Relaxed point defects in SiN3Ga3C (P3m1)

Each is one defect in a periodic cell, named by the atoms that it adds and removes. Nearby atoms may have rearranged, and its site needn't be the most stable one. Unless it was free, the lattice is the bulk crystal's, which may come from another functional.

N in place of one Ga atom (C12Ga35N37Si12, charge -2), loosely relaxed in r2SCAN+rVV10:
96
Lattice="0 0 10.2995 9.4241 5.441 0 0 10.882 0" pbc="T T T"
Si 0.025 5.446 0.013
Si 4.749 8.153 0.026
Si 6.31 10.867 0.022
Si 7.866 13.62 0.016
Si 1.593 2.712 0.05
Si 7.952 8.112 0.104
N 0.062 10.428 1.615
N 1.682 2.796 1.763
N 3.171 5.444 1.798
N 6.28 5.44 1.795
N 0.022 5.478 1.816
N 1.647 8.122 1.803
N 4.756 8.154 1.828
N 3.178 10.875 1.781
N 6.312 10.865 1.827
N 4.732 13.584 1.798
N 7.829 13.603 1.816
N 7.953 8.159 1.97
Ga 3.095 1.82 2.456
Ga 1.575 4.51 2.469
Ga 4.723 4.517 2.477
Ga 7.913 4.663 2.498
Ga 3.186 7.236 2.497
Ga 0.013 7.311 2.469
Ga 1.598 9.981 2.47
Ga 4.731 9.969 2.497
Ga 7.908 9.988 2.542
Ga 6.294 12.694 2.493
Ga 6.364 7.228 2.56
N 8.712 7.017 2.885
N 9.188 7.333 4.237
N 3.11 1.829 4.39
N 4.69 4.547 4.406
N 7.814 4.543 4.422
N 1.543 4.577 4.4
N 3.115 7.273 4.422
N 1.541 10.016 4.401
N 4.691 9.992 4.423
N 6.25 12.711 4.419
N 9.401 12.721 4.403
N 6.207 7.282 4.468
N 7.823 10.021 4.459
Ga 1.476 2.726 4.948
Ga 9.367 5.501 5.037
Ga 4.674 2.735 5.093
Ga 3.118 5.451 5.096
Ga 6.255 5.461 5.109
Ga 1.54 8.19 5.084
Ga 4.663 8.184 5.133
Ga 3.118 10.91 5.085
Ga 6.253 10.913 5.126
Ga 9.408 10.914 5.113
Ga 7.83 13.62 5.089
Ga 7.748 8.214 5.164
N 1.525 2.714 6.927
N 4.703 2.728 7.014
N 3.132 5.444 7.016
N 6.263 5.461 7.026
N 9.416 5.466 6.971
N 1.563 8.162 7.002
N 3.152 10.892 6.996
N 6.28 10.886 7.047
N 9.408 10.896 7.036
N 7.844 13.605 7.009
N 4.705 8.171 7.052
N 7.835 8.179 7.068
Ga 3.109 1.827 7.695
Ga 1.556 4.521 7.708
Ga 4.701 4.537 7.732
Ga 7.842 4.545 7.701
Ga 3.13 7.258 7.736
Ga 9.417 7.258 7.749
Ga 1.574 9.985 7.683
Ga 4.704 9.985 7.749
Ga 6.277 12.706 7.738
Ga 9.416 12.712 7.739
Ga 6.28 7.264 7.777
Ga 7.851 9.981 7.78
C 1.58 4.533 9.736
C 1.626 9.956 9.678
C 3.16 12.689 9.723
C 7.848 15.41 9.702
C 0.042 1.776 9.771
C 4.727 4.526 9.755
C 3.175 7.245 9.757
C 0.017 7.263 9.766
C 6.329 7.258 9.81
C 7.883 9.948 9.821
C 4.741 9.966 9.771
C 6.303 12.68 9.762
Si 3.156 5.431 10.295
Si 6.306 5.434 10.295
Si 1.605 8.167 10.298
Si 0.039 10.812 10.285
Si 3.158 10.877 10.268
Si 4.726 13.589 10.292

N in place of one Ga atom (C12Ga35N37Si12, charge -4), loosely relaxed in r2SCAN+rVV10:
96
Lattice="0 0 10.2995 9.4241 5.441 0 0 10.882 0" pbc="T T T"
Si 1.576 2.699 0.05
Si 3.125 5.419 0.02
Si 6.266 5.436 0.022
Si 4.736 8.15 0.007
Si 1.592 8.167 0.011
Si 0.039 10.868 0.035
Si 6.319 10.87 0.006
Si 9.41 10.887 0.013
Si 4.711 13.577 0.014
Si 7.861 13.64 0.037
Si 7.942 8.075 0.153
N 1.786 2.776 1.739
N 0.129 10.577 1.697
N 6.143 5.303 1.798
N 3.112 5.419 1.822
N 0.018 5.555 1.811
N 7.81 7.187 1.82
N 1.635 8.131 1.81
N 4.699 8.165 1.818
N 8.436 8.512 1.764
N 3.189 10.853 1.802
N 6.294 10.902 1.818
N 4.728 13.532 1.812
N 7.849 13.663 1.828
Ga 1.467 4.434 2.475
Ga 4.631 4.438 2.499
Ga 7.918 4.85 2.476
Ga 6.159 7.119 2.549
Ga 3.141 7.209 2.501
Ga 0.005 7.348 2.481
Ga 1.617 9.968 2.506
Ga 4.745 9.975 2.497
Ga 7.899 10.054 2.55
Ga 3.106 12.662 2.497
Ga 6.322 12.73 2.493
N 1.553 4.542 4.415
N 4.693 4.521 4.429
N 7.847 4.574 4.413
N 3.139 7.248 4.429
N 1.589 9.963 4.432
N 4.716 9.98 4.424
N 3.151 12.691 4.427
N 6.287 12.707 4.425
N 9.422 12.718 4.417
N 0 1.817 4.495
N 6.226 7.259 4.465
N 7.834 10.008 4.466
Ga 0.008 0.059 5.081
Ga 1.522 2.697 5.076
Ga 3.119 5.426 5.101
Ga 6.275 5.442 5.116
Ga 7.887 8.133 5.062
Ga 1.57 8.164 5.11
Ga 4.693 8.174 5.135
Ga 3.139 10.889 5.106
Ga 6.278 10.898 5.127
Ga 9.422 10.896 5.109
Ga 4.706 13.593 5.111
Ga 7.857 13.648 5.082
N 1.596 2.734 7.026
N 3.139 5.441 7.023
N 6.27 5.443 7.034
N 0.001 5.456 7.026
N 1.577 8.149 7.024
N 4.7 8.171 7.045
N 7.841 8.169 7.026
N 0.009 10.858 7.029
N 3.156 10.88 7.016
N 6.275 10.892 7.038
N 4.724 13.599 7.028
N 7.854 13.613 7.012
Ga 0.008 1.811 7.734
Ga 3.142 1.814 7.738
Ga 1.562 4.529 7.748
Ga 4.703 4.529 7.745
Ga 7.855 4.547 7.748
Ga 1.58 9.973 7.729
Ga 9.418 12.706 7.747
Ga 3.141 7.246 7.752
Ga 6.291 7.267 7.76
Ga 4.715 9.981 7.756
Ga 7.857 9.968 7.754
Ga 6.296 12.704 7.751
C 0.047 1.776 9.727
C 1.619 9.953 9.721
C 7.86 9.978 9.747
C 3.164 12.672 9.739
C 1.555 4.538 9.756
C 4.691 4.512 9.758
C 7.844 4.549 9.753
C 3.153 7.239 9.771
C 0.005 7.277 9.767
C 6.278 7.256 9.768
C 4.731 9.968 9.774
C 6.298 12.698 9.772
Si 3.156 10.873 10.294

N in place of one Ga atom (C12Ga35N37Si12, charge +1, atomic moments summing to 0.6 μB), loosely relaxed in r2SCAN+rVV10:
96
Lattice="0 0 10.2995 9.4241 5.441 0 0 10.882 0" pbc="T T T"
Si 1.571 2.725 0.004
Si 6.274 5.44 0.002
Si 7.838 8.166 0.005
Si 3.138 10.881 0.002
Si 9.419 10.885 0.006
Si 9.418 16.313 0.006
N 1.584 2.732 1.811
N 4.706 2.716 1.809
N 3.13 5.444 1.806
N 6.276 5.44 1.812
N 1.57 8.165 1.806
N 4.707 8.158 1.807
N 7.827 8.174 1.811
N 3.136 10.882 1.812
N 6.283 10.885 1.806
N 9.419 10.884 1.815
N 7.843 13.605 1.806
N 9.419 16.299 1.812
Ga 9.417 7.254 2.417
Ga 3.137 1.814 2.504
Ga 1.565 4.535 2.506
Ga 4.699 4.532 2.495
Ga 7.846 4.533 2.503
Ga 3.136 7.256 2.502
Ga 6.275 7.253 2.504
Ga 1.566 9.974 2.506
Ga 4.712 9.973 2.494
Ga 7.848 9.978 2.506
Ga 6.277 12.696 2.505
Ga 9.418 12.704 2.495
N 9.417 7.252 4.319
N 3.122 1.814 4.431
N 1.557 4.524 4.432
N 4.7 4.53 4.419
N 7.852 4.542 4.43
N 3.136 7.255 4.432
N 6.288 7.253 4.43
N 1.558 9.985 4.433
N 4.71 9.973 4.418
N 7.853 9.965 4.433
N 6.274 12.697 4.434
N 9.419 12.701 4.419
Ga 1.517 2.693 5.053
Ga 4.693 2.718 5.11
Ga 3.128 5.434 5.109
Ga 6.268 5.435 5.101
Ga 9.416 5.492 5.052
Ga 7.893 8.133 5.051
Ga 1.562 8.171 5.11
Ga 4.716 8.16 5.106
Ga 3.144 10.878 5.102
Ga 6.283 10.875 5.109
Ga 9.418 10.891 5.105
Ga 7.851 13.61 5.109
N 1.233 2.53 7.018
N 4.634 2.698 7.035
N 3.084 5.392 7.033
N 6.257 5.432 7.018
N 9.416 5.824 7.018
N 8.18 7.967 7.017
N 4.777 8.14 7.03
N 1.549 8.235 7.034
N 6.334 10.833 7.033
N 3.156 10.873 7.019
N 9.419 10.902 7.023
N 7.862 13.674 7.032
N 9.411 7.251 7.415
Ga 1.491 4.487 7.749
Ga 4.685 4.522 7.744
Ga 7.843 4.621 7.75
Ga 6.351 7.212 7.75
Ga 3.136 7.256 7.729
Ga 4.728 9.963 7.742
Ga 1.566 10.065 7.75
Ga 6.274 12.695 7.732
Ga 9.416 12.72 7.743
Ga 3.054 1.771 7.75
Ga 7.923 9.929 7.751
C 3.125 1.813 9.761
C 1.558 4.528 9.76
C 4.703 4.532 9.768
C 7.849 4.542 9.76
C 3.136 7.255 9.755
C 6.284 7.253 9.76
C 1.561 9.984 9.76
C 4.708 9.974 9.766
C 7.854 9.969 9.761
C 6.275 12.696 9.757
C 9.418 12.697 9.767
C 9.416 7.254 9.924
Si 4.705 2.718 10.296
Si 3.133 5.442 10.293
Si 1.567 8.163 10.293
Si 4.707 8.16 10.294
Si 6.279 10.883 10.293
Si 7.846 13.603 10.293

N in place of one Ga atom (C12Ga35N37Si12, charge -1, atomic moments summing to 0.8 μB), loosely relaxed in r2SCAN+rVV10:
96
Lattice="0 0 10.2995 9.4241 5.441 0 0 10.882 0" pbc="T T T"
Si 1.597 2.712 0.045
Si 0.031 5.439 0.008
Si 6.307 5.425 -0.001
Si 4.742 8.158 0.013
Si 0.041 10.838 0.004
Si 6.31 10.861 0.018
Si 7.87 13.606 0.001
Si 7.954 8.094 0.075
N 0.054 10.663 1.702
N 1.654 2.777 1.768
N 6.286 5.434 1.802
N 0.028 5.472 1.812
N 3.169 5.451 1.796
N 1.617 8.148 1.794
N 4.74 8.165 1.818
N 3.178 10.875 1.781
N 6.323 10.854 1.826
N 4.735 13.581 1.796
N 7.849 13.603 1.805
N 7.984 8.119 2.019
Ga 3.093 1.819 2.451
Ga 1.582 4.503 2.463
Ga 4.717 4.513 2.481
Ga 7.906 4.603 2.482
Ga 3.161 7.247 2.493
Ga 6.281 7.22 2.544
Ga 0.017 7.293 2.48
Ga 1.588 9.996 2.467
Ga 4.728 9.98 2.501
Ga 7.921 9.997 2.546
Ga 6.298 12.693 2.492
N 8.579 7.056 2.948
N 9.206 7.338 4.18
N 3.108 1.824 4.386
N 4.692 4.545 4.407
N 7.82 4.546 4.409
N 1.546 4.58 4.394
N 3.114 7.274 4.416
N 1.546 10.011 4.399
N 4.696 9.991 4.424
N 6.255 12.71 4.416
N 9.402 12.72 4.407
N 6.211 7.277 4.458
N 7.83 10.022 4.457
Ga 1.513 2.748 4.957
Ga 9.379 5.477 5.035
Ga 4.678 2.733 5.093
Ga 3.124 5.454 5.096
Ga 6.258 5.453 5.11
Ga 1.544 8.189 5.089
Ga 4.662 8.183 5.132
Ga 3.121 10.904 5.09
Ga 6.254 10.914 5.128
Ga 9.414 10.916 5.118
Ga 7.832 13.622 5.094
Ga 7.735 8.231 5.159
N 1.528 2.712 6.918
N 4.705 2.723 7.013
N 3.136 5.442 7.014
N 6.271 5.454 7.029
N 9.418 5.467 6.966
N 1.566 8.162 7.006
N 4.711 8.166 7.05
N 3.151 10.887 7.002
N 6.287 10.881 7.048
N 9.411 10.888 7.037
N 7.847 13.606 7.013
N 7.845 8.169 7.051
Ga 0.001 1.814 7.738
Ga 3.114 1.823 7.695
Ga 1.562 4.52 7.708
Ga 4.705 4.533 7.731
Ga 7.851 4.542 7.71
Ga 3.133 7.255 7.732
Ga 1.572 9.984 7.692
Ga 4.707 9.982 7.744
Ga 6.279 12.702 7.736
Ga 9.419 12.705 7.733
Ga 6.282 7.257 7.769
Ga 7.856 9.973 7.777
C 1.585 4.528 9.735
C 1.61 9.957 9.701
C 3.16 12.688 9.724
C 7.865 15.408 9.724
C 0.047 1.777 9.757
C 4.731 4.525 9.756
C 3.173 7.247 9.755
C 0.018 7.251 9.759
C 6.329 7.252 9.814
C 7.886 9.932 9.831
C 4.74 9.966 9.767
C 6.306 12.675 9.763
Si 3.158 5.432 10.29
Si 1.6 8.16 10.287
Si 3.159 10.876 10.271
Si 4.728 13.586 10.289

N in place of one Ga atom (C12Ga35N37Si12, charge -3, atomic moments summing to 0.7 μB), loosely relaxed in r2SCAN+rVV10:
96
Lattice="0 0 10.2995 9.4241 5.441 0 0 10.882 0" pbc="T T T"
Si 1.581 2.706 0.045
Si 3.135 5.427 0.017
Si 6.279 5.431 0.019
Si 0.004 5.451 0.008
Si 4.746 8.15 0.012
Si 7.961 8.112 0.019
Si 1.596 8.172 0.012
Si 3.15 10.876 0.003
Si 6.311 10.868 0.002
Si 4.712 13.58 0.014
Si 7.863 13.617 0.019
Si 0.018 10.879 0.054
N 8.39 8.558 1.688
N 1.725 2.777 1.752
N 6.195 5.309 1.813
N 3.134 5.438 1.82
N 0.044 5.547 1.809
N 7.826 7.331 1.751
N 4.744 8.144 1.829
N 1.629 8.161 1.813
N 0.038 10.681 1.754
N 3.174 10.856 1.81
N 6.299 10.881 1.819
N 4.72 13.541 1.814
N 7.851 13.602 1.821
Ga 3.086 1.792 2.496
Ga 1.52 4.464 2.482
Ga 4.648 4.452 2.501
Ga 7.886 4.609 2.487
Ga 3.15 7.234 2.504
Ga 0.033 7.327 2.494
Ga 1.567 10.008 2.501
Ga 4.734 9.964 2.503
Ga 6.295 12.703 2.501
Ga 6.198 7.09 2.587
Ga 7.918 10.106 2.572
N 1.563 4.542 4.417
N 4.695 4.519 4.429
N 7.838 4.536 4.422
N 0.002 7.27 4.422
N 3.14 7.252 4.429
N 1.577 9.968 4.427
N 4.713 9.975 4.427
N 3.145 12.688 4.424
N 6.281 12.699 4.427
N 6.24 7.248 4.481
N 9.41 7.261 4.479
N 7.84 10.007 4.469
Ga 1.518 2.694 5.068
Ga 3.125 5.431 5.107
Ga 6.276 5.424 5.126
Ga 0.012 5.451 5.115
Ga 9.419 5.497 5.066
Ga 7.889 8.136 5.082
Ga 1.571 8.172 5.113
Ga 4.693 8.17 5.138
Ga 3.131 10.885 5.108
Ga 6.271 10.892 5.129
Ga 4.697 13.59 5.113
Ga 7.855 13.618 5.106
N 1.595 2.732 7.018
N 3.142 5.443 7.028
N 6.274 5.437 7.04
N 0.005 5.453 7.029
N 1.579 8.154 7.03
N 4.702 8.169 7.048
N 7.841 8.171 7.033
N 0.001 10.855 7.019
N 3.149 10.878 7.024
N 6.27 10.891 7.039
N 4.721 13.6 7.03
N 7.854 13.601 7.028
Ga 0.016 1.804 7.71
Ga 3.139 1.814 7.737
Ga 1.567 4.526 7.743
Ga 4.704 4.529 7.747
Ga 7.858 4.54 7.748
Ga 0.003 7.261 7.746
Ga 6.287 7.261 7.748
Ga 1.569 9.977 7.737
Ga 7.853 9.977 7.735
Ga 3.142 7.249 7.753
Ga 4.709 9.979 7.756
Ga 6.287 12.701 7.751
C 0.059 1.778 9.706
C 1.599 9.965 9.745
C 7.861 9.99 9.734
C 3.164 12.676 9.745
C 1.566 4.54 9.756
C 4.701 4.516 9.766
C 7.848 4.537 9.76
C 3.16 7.246 9.776
C 0.014 7.273 9.767
C 6.291 7.253 9.762
C 4.727 9.967 9.78
C 6.296 12.693 9.775

N in place of one Si atom (C12Ga36N37Si11, charge +1), loosely relaxed in r2SCAN+rVV10:
96
Lattice="0 0 10.2995 9.4241 5.441 0 0 10.882 0" pbc="T T T"
N 0.005 0.002 0.007
Si 1.596 2.662 0.018
Si 4.734 2.734 0.005
Si 0.001 5.413 0.005
Si 6.318 5.489 0.017
Si 7.83 8.104 0.018
Si 1.509 8.168 0.019
Si 4.689 8.175 0.004
Si 3.105 10.931 0.018
Si 7.913 13.609 0.018
N 0.001 0 1.588
N 1.583 2.712 1.812
N 4.719 2.724 1.813
N 0 5.433 1.813
N 3.142 5.441 1.803
N 6.284 5.454 1.811
N 1.558 8.156 1.812
N 4.706 8.165 1.812
N 7.843 8.153 1.812
N 3.141 10.895 1.812
N 6.283 10.881 1.803
N 7.865 13.597 1.812
Ga 0 1.812 2.445
Ga 7.855 4.535 2.444
Ga 1.569 9.976 2.446
Ga 3.152 1.819 2.522
Ga 1.573 4.531 2.505
Ga 4.714 4.537 2.505
Ga 3.137 7.255 2.504
Ga 6.272 7.26 2.521
Ga 4.71 9.978 2.505
Ga 7.851 9.972 2.505
Ga 6.286 12.695 2.505
Ga 9.423 12.683 2.522
N -0.001 1.798 4.367
N 3.143 1.815 4.432
N 1.571 4.527 4.422
N 4.716 4.538 4.422
N 7.865 4.541 4.367
N 3.133 7.257 4.422
N 6.279 7.256 4.432
N 1.556 9.983 4.368
N 4.705 9.98 4.423
N 7.852 9.968 4.423
N 6.287 12.697 4.423
N 9.423 12.692 4.432
Ga 1.562 2.711 5.106
Ga 4.716 2.723 5.112
Ga -0.001 5.435 5.111
Ga 3.141 5.441 5.114
Ga 6.294 5.438 5.105
Ga 9.423 5.44 5.078
Ga 1.566 8.174 5.106
Ga 4.706 8.164 5.111
Ga 7.861 8.151 5.106
Ga 3.128 10.879 5.106
Ga 6.282 10.881 5.114
Ga 7.856 13.614 5.106
N 1.553 2.705 7.035
N 4.712 2.72 7.03
N 0 5.44 7.029
N 3.141 5.441 7.036
N 6.303 5.433 7.034
N 9.422 5.44 6.983
N 7.871 8.146 7.036
N 1.565 8.184 7.036
N 4.712 8.162 7.028
N 3.119 10.875 7.035
N 6.282 10.881 7.036
N 7.857 13.624 7.034
Ga 3.142 1.814 7.723
Ga 1.565 4.524 7.725
Ga 4.721 4.535 7.726
Ga 7.89 4.556 7.739
Ga 9.423 7.207 7.74
Ga 3.134 7.263 7.725
Ga 6.28 7.255 7.722
Ga 1.529 9.999 7.74
Ga 4.7 9.976 7.725
Ga 7.857 9.965 7.726
Ga 6.287 12.703 7.727
Ga 9.422 12.693 7.723
C 0 1.589 9.816
C 3.166 1.827 9.758
C 1.556 4.484 9.759
C 4.758 4.546 9.76
C 8.038 4.641 9.812
C 3.105 7.291 9.758
C 6.258 7.268 9.757
C 7.866 9.926 9.759
C 4.662 9.988 9.759
C 1.377 10.086 9.816
C 6.315 12.73 9.761
C 9.422 12.667 9.758
Si 3.14 5.441 10.296
Si 6.282 10.881 10.296

N in place of one Si atom (C12Ga36N37Si11, charge -1), loosely relaxed in r2SCAN+rVV10:
96
Lattice="0 0 10.2995 9.4241 5.441 0 0 10.882 0" pbc="T T T"
Si 4.713 2.738 0.002
Si 6.392 5.484 0.018
Si 1.553 8.114 0.024
Si 4.706 8.181 -0.001
Si 3.026 10.925 0.017
Si 7.866 13.558 0.025
N 0.003 10.258 0.192
N 9.422 16.126 1.6
N 1.594 2.741 1.779
N 4.712 2.721 1.817
N 3.164 5.439 1.811
N 6.313 5.445 1.824
N 1.572 8.105 1.829
N 4.705 8.164 1.815
N 7.821 8.182 1.78
N 3.104 10.887 1.823
N 6.254 10.88 1.811
N 9.421 10.863 1.806
N 7.845 13.547 1.83
Ga 9.419 7.175 2.214
Ga 3.123 1.824 2.497
Ga 1.574 4.525 2.489
Ga 4.73 4.536 2.5
Ga 3.152 7.238 2.517
Ga 6.291 7.265 2.497
Ga 1.562 9.921 2.493
Ga 4.687 9.978 2.499
Ga 7.843 9.966 2.489
Ga 6.265 12.679 2.519
Ga 9.42 12.664 2.524
Ga 7.856 15.363 2.494
N 9.419 7.211 4.261
N 1.57 4.533 4.411
N 4.721 4.532 4.425
N 6.273 7.244 4.417
N 3.137 7.253 4.437
N 1.558 9.964 4.41
N 4.695 9.975 4.423
N 7.846 9.974 4.41
N 3.141 12.687 4.416
N 6.28 12.694 4.438
N 9.421 12.687 4.445
N 7.859 15.405 4.41
Ga 1.536 2.695 5.056
Ga 4.701 2.717 5.117
Ga 3.142 5.432 5.115
Ga 6.296 5.436 5.125
Ga 9.421 5.459 5.097
Ga 7.879 8.136 5.055
Ga 1.565 8.162 5.137
Ga 4.715 8.16 5.115
Ga 3.12 10.878 5.123
Ga 6.275 10.872 5.115
Ga 9.42 10.867 5.114
Ga 7.853 13.603 5.137
N 1.562 2.729 6.979
N 4.706 2.725 7.033
N 3.155 5.448 7.031
N 9.421 5.488 7.015
N 4.712 8.168 7.03
N 7.854 8.17 6.978
N 3.103 10.877 7.05
N 6.265 10.891 7.031
N 9.421 10.885 7.029
N 6.314 5.435 7.052
N 1.564 8.186 7.059
N 7.856 13.628 7.059
Ga 3.115 1.827 7.728
Ga 1.573 4.53 7.73
Ga 4.73 4.54 7.743
Ga 3.141 7.264 7.74
Ga 6.299 7.269 7.727
Ga 4.686 9.984 7.74
Ga 7.844 9.97 7.73
Ga 6.278 12.706 7.741
Ga 7.916 4.57 7.799
Ga 9.418 7.293 7.804
Ga 1.502 10.01 7.799
Ga 9.421 12.691 7.751
C 9.42 7.497 9.737
C 3.125 1.849 9.759
C 1.623 4.596 9.757
C 4.787 4.553 9.774
C 3.154 7.273 9.766
C 6.29 7.292 9.756
C 4.626 9.999 9.771
C 7.794 10.033 9.757
C 6.267 12.718 9.768
C 9.42 12.663 9.775
C 1.362 9.943 9.872
C 8.053 15.386 9.87
Si 1.545 2.775 10.257
Si 3.186 5.47 10.295
Si 7.872 8.216 10.257
Si 6.232 10.913 10.295
Si 9.42 10.869 10.287

N in place of one Si atom (C12Ga36N37Si11, charge -3), loosely relaxed in r2SCAN+rVV10:
96
Lattice="0 0 10.2995 9.4241 5.441 0 0 10.882 0" pbc="T T T"
N 8.606 5.916 0.077
N 1.557 2.681 1.789
N 0.012 5.441 1.811
N 3.135 5.407 1.803
N 6.267 5.444 1.79
N 1.6 8.127 1.79
N 4.709 8.162 1.803
N 7.841 8.172 1.788
N 3.184 10.871 1.792
N 6.308 10.902 1.804
N 4.716 13.591 1.812
N 7.88 13.63 1.789
Ga 1.566 4.496 2.485
Ga 4.719 4.526 2.488
Ga 7.857 4.564 2.488
Ga 3.146 7.23 2.487
Ga 6.29 7.249 2.483
Ga 9.397 7.23 2.483
Ga 0.02 7.275 2.487
Ga 1.619 9.944 2.461
Ga 4.735 9.981 2.488
Ga 7.863 9.972 2.487
Ga 3.132 12.665 2.487
Ga 6.312 12.715 2.486
N 0.046 10.852 2.616
N 1.579 4.538 4.41
N 4.697 4.522 4.408
N 3.163 7.22 4.408
N 0.005 7.256 4.414
N 6.28 7.255 4.406
N 9.416 7.37 4.448
N 1.715 9.891 4.44
N 4.752 9.971 4.409
N 7.855 9.994 4.408
N 3.142 12.689 4.414
N 6.283 12.685 4.411
N 7.749 4.48 4.451
Ga 0.032 10.863 4.814
Ga 1.569 2.721 5.124
Ga 0.007 5.441 5.099
Ga 3.145 5.427 5.11
Ga 6.267 5.438 5.115
Ga 1.599 8.143 5.124
Ga 4.71 8.161 5.095
Ga 7.847 8.176 5.114
Ga 3.171 10.866 5.125
Ga 6.295 10.884 5.111
Ga 4.715 13.596 5.1
Ga 7.851 13.602 5.126
N 0.034 10.863 6.873
N 1.577 2.712 7.038
N 0.003 5.434 7.019
N 3.139 5.427 7.029
N 6.262 5.458 7.02
N 1.575 8.132 7.026
N 4.694 8.172 7.01
N 7.828 8.172 7.02
N 3.169 10.894 7.027
N 6.293 10.891 7.029
N 4.719 13.604 7.02
N 7.863 13.601 7.042
Ga 1.564 4.514 7.742
Ga 4.721 4.533 7.747
Ga 7.909 4.587 7.693
Ga 9.405 7.182 7.691
Ga 0.011 7.253 7.744
Ga 3.135 7.251 7.75
Ga 6.263 7.266 7.727
Ga 7.859 9.968 7.748
Ga 3.146 12.687 7.745
Ga 6.294 12.71 7.743
Ga 1.559 9.981 7.766
Ga 4.712 9.98 7.751
C 7.906 4.748 9.711
C 9.265 7.106 9.707
C 6.215 7.293 9.732
C 1.748 9.872 9.708
C 1.539 4.455 9.764
C 4.713 4.523 9.769
C 0.037 7.243 9.763
C 3.149 7.188 9.768
C 4.775 9.999 9.768
C 7.862 9.985 9.769
C 3.163 12.67 9.765
C 6.329 12.759 9.766
Si 1.514 2.581 10.274
Si 0.005 5.43 10.295
Si 3.138 5.387 10.29
Si 6.306 5.501 10.274
Si 7.811 8.114 10.272
Si 1.613 8.183 10.263
Si 4.691 8.173 10.279
Si 3.144 10.835 10.265
Si 6.326 10.914 10.291
Si 4.725 13.605 10.295
Si 7.948 13.719 10.274

N in place of one Si atom (C12Ga36N37Si11, charge -5), loosely relaxed in r2SCAN+rVV10:
96
Lattice="0 0 10.2995 9.4241 5.441 0 0 10.882 0" pbc="T T T"
Si 3.159 5.445 0.016
Si 6.247 5.465 0.029
Si 4.734 8.185 0.01
Si 7.93 8.161 0.004
Si 6.332 10.886 0.031
Si 4.736 13.595 0.01
Si 7.904 13.632 0.042
N 8.924 15.246 0.06
N 9.175 15.974 1.159
N 4.708 2.724 1.827
N 1.595 2.78 1.788
N 6.252 5.446 1.839
N 0.014 5.465 1.821
N 3.148 5.471 1.832
N 7.902 8.144 1.824
N 1.568 8.21 1.794
N 4.726 8.171 1.828
N 3.182 10.89 1.785
N 6.309 10.866 1.845
N 7.8 13.577 1.843
Ga 1.329 10.209 2.346
Ga 0.077 1.542 2.427
Ga 3.094 1.8 2.47
Ga 1.572 4.539 2.494
Ga 4.704 4.539 2.509
Ga 7.936 4.6 2.545
Ga 0.004 7.314 2.475
Ga 3.115 7.312 2.484
Ga 6.325 7.264 2.497
Ga 7.894 9.942 2.502
Ga 4.698 9.987 2.495
Ga 6.272 12.686 2.513
N 3.137 1.834 4.407
N 4.693 4.541 4.433
N 1.571 4.563 4.423
N 3.142 7.266 4.418
N 6.268 7.281 4.431
N 1.573 9.969 4.419
N 4.714 9.986 4.424
N 7.844 9.997 4.431
N 6.261 12.697 4.441
N 9.412 12.702 4.414
N 7.805 4.531 4.503
N 9.405 7.331 4.5
Ga 0.007 0.038 5.075
Ga 1.557 2.737 5.116
Ga 4.695 2.726 5.123
Ga 3.131 5.462 5.119
Ga 6.259 5.467 5.123
Ga 1.561 8.191 5.099
Ga 4.7 8.181 5.125
Ga 7.853 8.181 5.143
Ga 3.115 10.888 5.084
Ga 6.276 10.887 5.13
Ga 9.419 10.894 5.112
Ga 7.842 13.604 5.125
N 1.597 2.738 7.028
N 4.725 2.736 7.042
N 9.423 5.446 7.025
N 3.135 5.458 7.033
N 6.24 5.474 7.028
N 1.558 8.146 7.009
N 4.699 8.179 7.047
N 3.165 10.914 6.993
N 6.287 10.889 7.044
N 9.421 10.875 7.03
N 7.85 13.595 7.035
N 7.824 8.175 7.053
Ga 7.843 4.566 7.731
Ga 0.005 1.81 7.803
Ga 3.142 1.817 7.753
Ga 1.569 4.531 7.766
Ga 4.7 4.55 7.761
Ga 0.001 7.258 7.754
Ga 3.121 7.282 7.779
Ga 6.276 7.269 7.78
Ga 1.578 9.991 7.775
Ga 4.692 9.995 7.777
Ga 7.857 9.97 7.785
Ga 6.293 12.7 7.786
C 1.958 9.813 9.612
C 0.022 2.027 9.697
C 7.628 4.469 9.689
C 4.7 4.529 9.782
C 1.62 4.569 9.779
C 0.028 7.218 9.756
C 3.195 7.213 9.794
C 6.292 7.283 9.799
C 4.819 9.987 9.791
C 7.873 10.011 9.804
C 3.173 12.703 9.765
C 6.294 12.668 9.802
Si 1.552 2.72 10.281
Si 0.034 5.443 10.297
Si 1.609 8.207 10.273
Si 3.19 10.857 10.271
